Relaxed surfaces of TeSeBe2 (Pna21)

Miller indices refer to the conventional cell with roughly a = 6.6 Å, b = 7.6 Å, c = 6.3 Å. A slab's termination, or an adsorbate's site, needn't be the most stable one. Unless it was free, the lattice is the bulk crystal's, which may come from another functional.

A (010) slab (16 Be, 8 Se and 8 Te atoms), relaxed in r2SCAN:
32
Lattice="6.2691 0 0 0 6.5796 0 0 0 27.7543" pbc="T T F"
Te 6.249 3.79 7.011
Se 3.143 6.113 7.138
Be 2.203 4.265 7.589
Be 5.192 5.789 7.703
Be 2.276 0.442 8.96
Se 0.008 0.516 9.088
Te 3.149 2.703 9.104
Be 5.596 2.695 9.112
Be 5.587 5.944 10.923
Se 0.012 3.799 10.98
Te 3.147 6.013 11.025
Be 2.269 3.752 11.128
Be 5.404 2.831 12.805
Te 0.018 0.575 12.921
Se 3.148 2.779 12.934
Be 2.451 0.643 13.024
Be 2.451 3.933 14.731
Te 0.018 3.865 14.833
Se 3.148 6.069 14.82
Be 5.404 6.121 14.949
Be 2.269 0.462 16.626
Te 3.147 2.723 16.729
Se 0.012 0.509 16.774
Be 5.587 2.654 16.831
Te 3.149 5.993 18.65
Be 5.596 5.985 18.642
Se 0.008 3.805 18.666
Be 2.276 3.732 18.795
Be 5.192 2.499 20.052
Be 2.203 0.975 20.166
Se 3.143 2.824 20.617
Te 6.249 0.5 20.744

A (110) slab (24 Be, 12 Se and 12 Te atoms), relaxed in r2SCAN with the first 16 atoms held:
48
Lattice="6.2691 0 0 0 10.0513 0 0 0 28.3355" pbc="T T F"
Te 6.255 1.802 12.121
Be 2.418 1.928 12.104
Be 5.552 9.556 12.508
Te 3.12 9.681 12.491
Te 6.255 5.404 13.354
Be 2.418 5.369 13.476
Se 3.118 3.256 13.777
Be 5.375 3.207 13.883
Be 2.24 8.844 14.589
Se 6.252 8.956 14.555
Se 3.118 6.834 15.03
Be 5.375 6.947 14.997
Be 2.24 2.532 15.703
Se 6.252 2.483 15.809
Be 5.552 0.371 16.109
Te 3.12 0.335 16.231
Te 6.218 7.589 6.935
Te 3.092 5.226 7.331
Be 2.169 7.383 7.638
Be 5.319 5.67 7.934
Te 6.217 1.171 8.164
Se 3.135 8.993 8.776
Be 5.458 8.997 8.787
Be 2.143 0.894 8.902
Be 2.252 4.538 9.509
Se 6.25 4.64 9.603
Se 3.111 2.507 10.03
Be 5.399 2.569 9.953
Be 2.233 8.262 10.744
Se 6.251 8.244 10.795
Be 5.558 6.132 11.145
Te 3.121 6.057 11.232
Te 6.254 6.126 17.094
Be 2.425 6.247 17.085
Be 5.547 3.827 17.467
Te 3.111 3.942 17.488
Te 6.261 9.71 18.384
Be 2.441 9.746 18.508
Se 3.117 7.583 18.798
Be 5.382 7.489 18.925
Be 5.117 1.372 19.554
Se 6.263 3.218 19.57
Be 2.318 3.1 19.675
Se 3.102 1.074 20.099
Be 2.054 6.452 20.353
Be 5.312 4.885 20.648
Se 6.255 6.796 20.836
Te 3.1 4.63 21.43

A (210) slab (32 Be, 16 Se and 16 Te atoms), relaxed in r2SCAN with the first 24 atoms held:
64
Lattice="6.2691 0 0 0 16.5603 0 0 0 25.7716" pbc="T T F"
Se 3.118 12.875 10.898
Be 5.375 12.796 10.984
Te 6.255 15.051 11.14
Be 2.418 14.98 11.245
Be 5.552 2.705 11.579
Te 3.12 2.83 11.601
Te 6.255 5.012 11.901
Be 2.418 5.138 11.922
Be 5.552 9.422 12.256
Te 3.12 9.352 12.362
Be 2.24 11.606 12.517
Se 6.252 11.527 12.604
Se 3.118 15.912 13.168
Be 5.375 16.029 13.17
Be 2.24 1.401 13.351
Se 6.252 1.518 13.352
Se 3.118 5.902 13.917
Be 5.375 5.823 14.003
Te 6.255 8.077 14.159
Be 2.418 8.007 14.264
Be 5.552 12.292 14.598
Te 3.12 12.417 14.62
Te 6.255 14.6 14.92
Be 2.418 14.725 14.941
Se 3.102 13.281 7.08
Se 6.245 15.49 7.257
Be 5.14 13.681 7.58
Be 2.02 15.004 7.714
Se 3.122 3.318 7.824
Te 6.248 5.557 7.919
Be 5.189 3.498 8.391
Te 3.065 9.702 8.352
Be 2.205 5.093 8.591
Te 0.013 11.972 8.815
Be 2.494 12.042 8.841
Be 5.261 9.859 9.042
Be 5.564 16.378 9.178
Te 3.116 16.378 9.313
Be 2.25 2.091 9.446
Se 6.252 1.957 9.54
Se 3.116 6.343 10.143
Be 5.393 6.387 10.055
Be 2.271 8.438 10.252
Se 6.256 8.462 10.347
Te 3.128 2.383 15.394
Be 5.58 2.385 15.373
Se 6.259 4.56 15.633
Be 2.261 4.669 15.625
Se 3.126 8.957 16.18
Be 5.402 9.007 16.267
Se 6.253 11.092 16.379
Be 2.265 11.033 16.467
Be 2.13 0.792 16.823
Se 3.134 15.442 16.983
Be 5.459 15.448 17.082
Be 5.335 5.741 17.219
Te 6.201 1.18 17.409
Be 2.194 7.475 17.459
Te 3.099 5.342 17.819
Be 5.336 12.355 17.92
Be 2.033 13.917 18.127
Te 6.237 7.717 18.158
Te 3.115 11.873 18.602
Se 6.249 14.13 18.69

A (100) slab (16 Be, 8 Se and 8 Te atoms), relaxed in r2SCAN:
32
Lattice="6.2691 0 0 0 7.5986 0 0 0 25.4106" pbc="T T F"
Te 3.075 4.749 6.942
Se 3.112 0.952 7.173
Be 5.26 4.868 7.647
Be 5.123 0.847 7.756
Be 2.351 6.73 8.152
Te 0.044 2.843 8.271
Be 2.527 2.772 8.296
Se 0.017 6.67 8.274
Se 3.155 2.848 10.508
Te 3.146 6.639 10.469
Be 5.574 6.553 10.456
Be 5.402 2.941 10.588
Be 2.282 4.64 11.512
Te 0.027 0.944 11.639
Se 0.023 4.747 11.572
Be 2.466 1.045 11.675
Be 5.6 4.845 13.736
Se 3.158 0.948 13.839
Te 3.161 4.743 13.772
Be 5.417 0.84 13.899
Be 2.267 6.741 14.823
Te 0.011 2.84 14.942
Se 0.021 6.647 14.903
Be 2.44 2.754 14.955
Se 3.151 2.87 17.137
Te 3.179 6.642 17.14
Be 5.662 6.571 17.115
Be 5.486 2.931 17.259
Be 1.988 4.646 17.654
Be 2.125 1.069 17.763
Se 6.246 4.751 18.238
Te 6.21 0.95 18.468

A (120) slab (32 Be, 16 Se and 16 Te atoms), relaxed in r2SCAN:
64
Lattice="6.2691 0 0 0 15.1954 0 0 0 25.4805" pbc="T T F"
Te 6.21 3.795 7.035
Te 6.225 7.629 7.029
Se 6.25 11.387 7.152
Se 6.227 15.151 7.155
Be 2.129 3.957 7.723
Be 1.972 15.169 7.654
Be 2.137 7.629 7.822
Be 1.985 11.249 7.76
Be 5.485 9.607 8.216
Be 5.661 13.265 8.175
Be 5.661 1.778 8.295
Te 3.181 1.9 8.274
Be 5.492 5.717 8.341
Se 3.154 5.764 8.347
Se 3.147 9.502 8.348
Te 3.179 13.237 8.276
Be 2.261 5.681 10.449
Se 0.024 1.883 10.487
Se 0.014 5.663 10.487
Be 2.437 9.619 10.536
Be 2.27 1.78 10.588
Te 0.007 9.5 10.551
Te 0.018 13.319 10.552
Be 2.446 13.319 10.673
Be 5.603 3.771 11.481
Se 3.159 0.027 11.649
Be 5.418 0.132 11.568
Te 3.166 3.769 11.643
Te 3.16 7.574 11.643
Se 3.155 11.43 11.649
Be 5.598 7.454 11.675
Be 5.414 11.411 11.765
Be 2.28 11.38 13.716
Te 0.025 0.022 13.838
Be 2.464 0.142 13.806
Te 0.032 3.827 13.838
Se 0.025 7.569 13.831
Se 0.02 11.361 13.832
Be 2.283 7.464 13.912
Be 2.469 3.825 13.999
Be 5.58 9.473 14.808
Be 5.405 5.816 14.893
Te 3.152 9.472 14.928
Be 5.571 13.172 14.944
Te 3.141 13.291 14.93
Se 3.148 1.933 14.994
Be 5.395 1.915 15.032
Se 3.159 5.713 14.994
Se 0.019 1.832 17.133
Be 2.358 1.879 17.14
Se 0.013 13.289 17.133
Te 0.047 5.696 17.206
Be 2.527 5.818 17.186
Te 0.045 9.554 17.204
Be 2.527 9.527 17.306
Be 2.35 13.184 17.265
Be 5.12 11.542 17.72
Be 5.272 15.162 17.658
Be 5.264 3.639 17.757
Be 5.107 7.623 17.826
Se 3.092 7.64 18.326
Se 3.116 11.405 18.329
Te 3.076 3.801 18.446
Te 3.091 15.162 18.452

A (010) slab (24 Be, 12 Se and 12 Te atoms), relaxed in r2SCAN with the first 22 atoms held:
48
Lattice="6.2691 0 0 0 6.5796 0 0 0 35.3545" pbc="T T F"
Te 6.255 3.861 12.936
Se 3.118 6.065 12.92
Be 5.375 6.113 13.027
Be 2.24 0.467 14.729
Se 6.252 0.515 14.836
Te 3.12 2.719 14.82
Be 5.552 2.649 14.926
Be 5.552 5.939 16.629
Se 6.252 3.805 16.72
Te 3.12 6.008 16.735
Be 2.24 3.757 16.827
Be 5.375 2.823 18.528
Te 6.255 0.571 18.619
Se 3.118 2.775 18.635
Be 2.418 0.641 18.726
Be 2.418 3.93 20.428
Te 6.255 3.861 20.535
Se 3.118 6.065 20.519
Be 5.375 6.113 20.626
Be 2.24 0.467 22.327
Se 6.252 0.515 22.434
Te 3.12 2.719 22.418
Te 3.102 2.829 6.985
Se 6.23 0.511 7.165
Be 2.015 0.851 7.592
Be 5.315 2.38 7.701
Be 5.56 5.979 8.963
Be 2.255 3.724 9.111
Se 6.248 3.817 9.076
Te 3.121 6.001 9.12
Be 5.374 2.829 10.919
Te 6.253 0.567 11.016
Se 3.114 2.782 10.991
Be 2.42 0.64 11.13
Be 2.42 3.927 12.807
Be 5.554 2.652 22.548
Be 5.555 5.94 24.224
Te 3.119 6.013 24.339
Be 2.239 3.75 24.435
Se 6.249 3.798 24.363
Te 6.256 0.578 26.235
Be 5.39 2.856 26.243
Se 3.114 2.763 26.279
Be 2.426 0.6 26.391
Be 2.18 4.199 27.653
Be 5.149 5.728 27.762
Se 3.095 6.069 28.19
Te 6.236 3.75 28.37
